Relaxed point defects in InGa3PAs3 (Pmn21)

Each is one defect in a periodic cell, named by the atoms that it adds and removes. Nearby atoms may have rearranged, and its site needn't be the most stable one. Unless it was free, the lattice is the bulk crystal's, which may come from another functional.

One interstitial H atom (As18Ga18HIn6P6, charge +1), loosely relaxed in r2SCAN+rVV10:
49
Lattice="0 6.9443 -6.6342 8.0321 0 -6.6342 -8.0321 -6.9443 -6.6342" pbc="T T T"
P 0.005 -1.157 -17.248
Ga -0.004 1.145 -16.628
As -2.202 -2.409 -14.191
As -0.006 1.4 -14.172
As -0.005 -5.68 -14.14
As 5.926 4.572 -14.132
P -4.031 1.123 -13.967
In -0.015 -1.138 -13.942
P 4.018 1.115 -13.949
Ga -2.063 -4.664 -13.28
Ga -4.044 -1.112 -13.277
Ga -2.112 2.302 -13.243
Ga 2.094 2.304 -13.241
H 0.048 -1.318 -11.795
As -1.93 -4.622 -10.839
As 1.918 -4.621 -10.837
As -4 -1.301 -10.838
As 4.033 -1.308 -10.797
As -1.921 2.312 -10.806
As 1.914 2.316 -10.806
As 6.124 2.3 -10.84
As 4.004 5.638 -10.829
P 0.016 -1.203 -10.4
Ga -6.035 -2.363 -10.008
Ga 6.052 4.582 -10.018
In -4.025 -5.823 -9.882
Ga -2.006 -2.381 -9.911
Ga 2.039 -2.384 -9.891
In -4.023 1.118 -9.861
Ga 0.004 1.135 -9.941
In 4.024 1.13 -9.859
Ga 1.958 4.605 -9.949
As -5.835 -2.397 -7.541
As -2.121 -2.37 -7.47
As 2.127 -2.368 -7.458
As 0.003 1.255 -7.502
As 2.1 4.578 -7.494
P 4.017 1.118 -7.319
Ga 2.059 2.296 -6.65
Ga -5.991 -4.656 -6.648
Ga -4.007 -1.111 -6.599
Ga 4.027 -1.125 -6.633
Ga -2.059 2.294 -6.648
In -0.01 5.778 -6.553
In -0.001 -1.173 -6.538
As 1.899 2.303 -4.203
P 0.005 -1.166 -3.994
Ga -1.933 -2.341 -3.314
Ga -0.001 1.094 -3.319

One interstitial H atom (As18Ga18HIn6P6, charge -1), loosely relaxed in r2SCAN+rVV10:
49
Lattice="0 6.9443 -6.6342 8.0321 0 -6.6342 -8.0321 -6.9443 -6.6342" pbc="T T T"
P -0.042 -1.153 -17.309
Ga -0.002 1.109 -16.624
As -0.03 -5.633 -14.171
As -2.137 -2.314 -14.182
As 2.082 -2.328 -14.169
As -0.039 1.326 -14.188
As 5.87 4.627 -14.187
P -4.033 1.158 -13.974
P 3.973 1.16 -14.009
Ga 2.025 2.374 -13.359
Ga -2.092 -4.587 -13.308
Ga -4.05 -1.097 -13.294
In -0.031 -1.102 -13.251
Ga -2.092 2.346 -13.212
As -1.924 -4.62 -10.86
As 4.021 -1.333 -10.881
As 1.906 2.419 -10.926
As 3.98 5.684 -10.876
As 1.931 -4.652 -10.849
As -4.035 -1.281 -10.843
As -1.696 2.237 -10.791
As 6.048 2.332 -10.817
P -0.045 -1.243 -10.719
Ga -1.991 -2.354 -9.99
Ga -6.1 -2.296 -9.988
Ga 1.936 -2.339 -10.035
Ga 6.026 4.62 -10.002
Ga 1.932 4.663 -9.998
In -4.032 -5.786 -9.893
In 3.897 1.095 -9.891
In -3.913 1.19 -9.938
Ga 0.494 0.826 -9.753
H 1.88 0.129 -9.135
As 2.062 -2.285 -7.576
As -2.128 -2.341 -7.535
As -0.077 1.355 -7.455
As 2.076 4.624 -7.536
P 3.991 1.196 -7.346
Ga -5.999 -4.614 -6.666
Ga -4.033 -1.093 -6.687
Ga 3.968 -1.061 -6.703
In -0.037 -1.099 -6.575
Ga 2.02 2.345 -6.649
Ga -2.156 2.374 -6.631
In -0.048 5.815 -6.6
As 1.885 2.361 -4.195
P -0.033 -1.124 -4.021
Ga -1.956 -2.405 -3.395
Ga -0.04 1.143 -3.357

One interstitial H atom (As18Ga18HIn6P6, atomic moments summing to 0.5 μB), loosely relaxed in r2SCAN+rVV10:
49
Lattice="0 6.9443 -6.6342 8.0321 0 -6.6342 -8.0321 -6.9443 -6.6342" pbc="T T T"
P 0.004 -1.179 -17.283
Ga 0.005 1.118 -16.641
As -2.179 -2.416 -14.236
As -0.001 1.348 -14.208
As 5.915 4.582 -14.154
As -0.003 -5.661 -14.149
P -4.004 1.115 -13.963
P 4.011 1.112 -13.96
In 0.005 -1.185 -13.64
Ga -2.084 -4.643 -13.304
Ga -4.011 -1.127 -13.304
Ga -2.081 2.296 -13.26
Ga 2.064 2.297 -13.274
H -0.014 -1.219 -11.696
As -1.918 -4.622 -10.857
As 1.922 -4.624 -10.856
As -3.986 -1.325 -10.861
As 4.012 -1.308 -10.822
As -1.915 2.3 -10.811
As 1.902 2.309 -10.823
As 6.118 2.293 -10.845
As 4.006 5.638 -10.845
P 0.002 -1.164 -10.197
Ga -6.025 -2.371 -10.031
Ga 1.959 4.6 -9.965
Ga 6.05 4.572 -10.028
In -4.001 -5.826 -9.876
Ga -1.992 -2.384 -9.89
Ga 2.027 -2.382 -9.894
In -4.024 1.098 -9.88
Ga 0.005 1.143 -9.888
In 4.015 1.13 -9.874
As -5.834 -2.408 -7.597
As -2.121 -2.377 -7.453
As 2.14 -2.38 -7.46
As 0 1.302 -7.466
As 2.106 4.594 -7.507
P 4.009 1.125 -7.332
Ga -5.967 -4.641 -6.673
In 0.007 -1.155 -6.583
Ga -4.026 -1.124 -6.63
Ga 4.017 -1.113 -6.645
Ga -2.084 2.314 -6.646
Ga 2.062 2.328 -6.64
In -0.016 5.79 -6.574
As 1.915 2.289 -4.196
P -0.004 -1.174 -4.015
Ga -1.95 -2.344 -3.34
Ga 0 1.084 -3.326
